Relaxed surfaces of Zr2CN (C2/m)

Miller indices refer to the conventional cell with roughly a = 10.9 Å, b = 3.3 Å, c = 5.7 Å, beta = 100.0°. A slab's termination, or an adsorbate's site, needn't be the most stable one. Unless it was free, the lattice is the bulk crystal's, which may come from another functional.

A (101) slab (10 C, 10 N and 20 Zr atoms), relaxed in r2SCAN:
40
Lattice="3.2898 0 0 0 13.1496 0 0 0 24.3107" pbc="T T F"
N 1.645 3.221 7.547
C 1.645 6.544 7.512
C 1.645 9.908 7.52
N 1.645 0.046 7.55
Zr 0 4.933 7.604
Zr 0 8.216 7.589
Zr 0 11.5 7.629
Zr 0 1.641 7.651
C 0 1.624 9.801
C 0 4.945 9.794
N 0 8.238 9.754
N 0 11.481 9.763
Zr 1.645 0.004 9.9
Zr 1.645 3.291 9.892
Zr 1.645 6.555 9.857
Zr 1.645 9.852 9.865
N 1.645 6.547 12.139
C 1.645 9.837 12.133
C 1.645 0.02 12.178
Zr 0 1.629 12.16
N 1.645 3.309 12.171
Zr 0 4.928 12.155
Zr 0 8.227 12.15
Zr 0 11.503 12.155
Zr 1.645 0.004 14.446
Zr 1.645 6.566 14.418
Zr 1.645 9.852 14.411
Zr 1.645 3.301 14.454
C 0 4.911 14.517
C 0 8.232 14.51
N 0 11.525 14.548
N 0 1.618 14.556
Zr 0 1.64 16.722
Zr 0 4.923 16.707
Zr 0 8.215 16.66
Zr 0 11.506 16.682
C 1.645 3.312 16.799
N 1.645 6.635 16.764
N 1.645 9.811 16.76
C 1.645 13.097 16.791

A (31-1) slab (10 C, 10 N and 20 Zr atoms), relaxed in r2SCAN:
40
Lattice="6.5753 0 0 3.2859 6.5773 0 0 0 24.3361" pbc="T T F"
C 5.754 0.832 7.5
C 5.77 4.104 7.526
N 2.468 0.809 7.591
Zr 4.107 2.463 7.614
Zr 7.382 2.471 7.645
N 2.443 4.126 7.561
Zr 4.111 5.76 7.62
Zr 7.4 5.751 7.635
C 4.098 2.47 9.79
N 7.401 2.459 9.792
C 4.117 5.756 9.804
N 7.383 5.763 9.775
Zr 2.459 0.826 9.897
Zr 5.75 0.821 9.886
Zr 2.48 4.111 9.894
Zr 5.735 4.108 9.891
N 2.456 0.826 12.164
C 5.761 0.821 12.169
Zr 4.106 2.468 12.168
Zr 7.394 2.468 12.168
C 2.452 4.114 12.167
N 5.757 4.109 12.172
Zr 4.097 5.75 12.16
Zr 7.402 5.762 12.176
Zr 2.478 0.827 14.446
Zr 5.733 0.824 14.442
Zr 5.753 4.109 14.439
C 4.115 2.466 14.546
N 7.388 2.476 14.544
Zr 2.463 4.114 14.451
C 7.382 5.757 14.532
N 4.115 5.75 14.561
Zr 4.106 2.472 16.722
Zr 7.406 2.464 16.691
N 5.744 4.126 16.746
Zr 4.099 5.761 16.701
Zr 7.387 5.753 16.716
C 2.443 0.831 16.81
N 5.77 0.81 16.775
C 2.459 4.103 16.836
